Relaxed crystal structures

Ag2MgSnS4 (P-42m), relaxed in r2SCAN+rVV10:
{"group": "P-42m", "cell": {"a": 5.624, "c": 5.95}, "sites": [["Ag", "2e", 0.5, 0, 0], ["Mg", "1b", 0.5, 0.5, 0.5], ["Sn", "1c", 0, 0, 0.5], ["S", "4n", 0.2476, 0.2476, 0.2642]]}

Tl2CdSnS4 (I-42m), relaxed in r2SCAN+rVV10:
{"group": "I-42m", "cell": {"a": 7.781, "c": 6.697}, "sites": [["Tl", "4c", 0, 0.5, 0], ["Cd", "2a", 0, 0, 0], ["Sn", "2b", 0, 0, 0.5], ["S", "8i", 0.1687, 0.1687, 0.2688]]}
